Relaxed surfaces of CsCl (Fm-3m)

Miller indices refer to the conventional cell with roughly a = 6.9 Å. A slab's termination, or an adsorbate's site, needn't be the most stable one. Unless it was free, the lattice is the bulk crystal's, which may come from another functional.

A (100) slab (4 Cl and 4 Cs atoms), relaxed in r2SCAN+rVV10:
8
Lattice="4.8959 0 0 0 4.8959 0 0 0 26.7657" pbc="T T F"
Cs 0 0 8.196
Cl 2.448 2.448 8.225
Cl 0 0 11.624
Cs 2.448 2.448 11.658
Cs 0 0 15.108
Cl 2.448 2.448 15.142
Cl 0 0 18.541
Cs 2.448 2.448 18.57

A (110) slab (12 Cl and 12 Cs atoms), relaxed in r2SCAN+rVV10:
24
Lattice="6.9238 0 0 0 9.7917 0 0 0 31.0676" pbc="T T F"
Cs 0 0 8.264
Cl 3.462 0 8.287
Cl 0 2.332 10.67
Cs 3.462 2.372 10.669
Cs 3.462 7.42 10.669
Cl 0 7.46 10.67
Cs 0 4.896 12.972
Cl 3.462 4.896 13.015
Cl 3.462 0 13.135
Cs 0 0 13.181
Cl 0 2.54 15.534
Cs 3.462 2.509 15.534
Cl 0 7.252 15.534
Cs 3.462 7.282 15.534
Cs 0 0 17.886
Cl 3.462 0 17.933
Cs 0 4.896 18.096
Cl 3.462 4.896 18.053
Cl 0 2.332 20.398
Cs 3.462 2.372 20.399
Cs 3.462 7.42 20.399
Cl 0 7.46 20.398
Cs 0 0 22.803
Cl 3.462 0 22.78

A (210) slab (10 Cl and 10 Cs atoms), relaxed in r2SCAN+rVV10:
20
Lattice="6.9238 0 0 -3.4619 7.741 0 0 0 30.3139" pbc="T T F"
Cs 0 0.13 8.204
Cl 3.462 0.124 8.218
Cl 0 3.026 9.842
Cs 3.462 3.056 9.838
Cs 0 6.189 11.188
Cl 3.462 6.227 11.187
Cs 0 1.512 12.902
Cl 3.462 1.522 12.884
Cl 0 4.676 14.322
Cs 3.462 4.673 14.335
Cs 0 7.712 15.979
Cl 3.462 7.709 15.992
Cs 0 3.133 17.411
Cl 3.462 3.123 17.43
Cl 0 6.158 19.127
Cs 3.462 6.197 19.126
Cl 0 1.619 20.472
Cs 3.462 1.588 20.475
Cs 0 4.514 22.11
Cl 3.462 4.521 22.096

A (311) slab (14 Cl and 14 Cs atoms), relaxed in r2SCAN+rVV10:
28
Lattice="8.4799 0 0 2.8266 9.3749 0 0 0 30.9932" pbc="T T F"
Cl 8.807 5.114 8.358
Cs 1.514 2.22 9.256
Cs 3.043 6.644 9.267
Cl 4.247 3.753 10.408
Cl 5.568 8.629 10.363
Cs 7.08 5.574 11.16
Cs 5.596 0.822 11.372
Cl 8.459 2.522 12.308
Cl 9.94 7.263 12.301
Cs 2.799 4.27 13.433
Cs 4.228 8.951 13.474
Cl 4.255 1.276 14.445
Cl 5.684 5.954 14.406
Cs 7.067 2.983 15.497
Cs 8.48 7.67 15.497
Cl 9.878 4.69 16.548
Cl 8.45 0.011 16.588
Cs 4.252 6.39 17.52
Cs 2.854 1.696 17.561
Cl 5.675 3.444 18.686
Cl 7.019 8.078 18.692
Cs 8.537 5.144 19.622
Cs 7.053 0.391 19.833
Cl 1.406 2.213 20.586
Cl 2.912 6.711 20.63
Cs 4.139 3.745 21.737
Cs 5.437 8.697 21.726
Cl 5.326 0.852 22.635
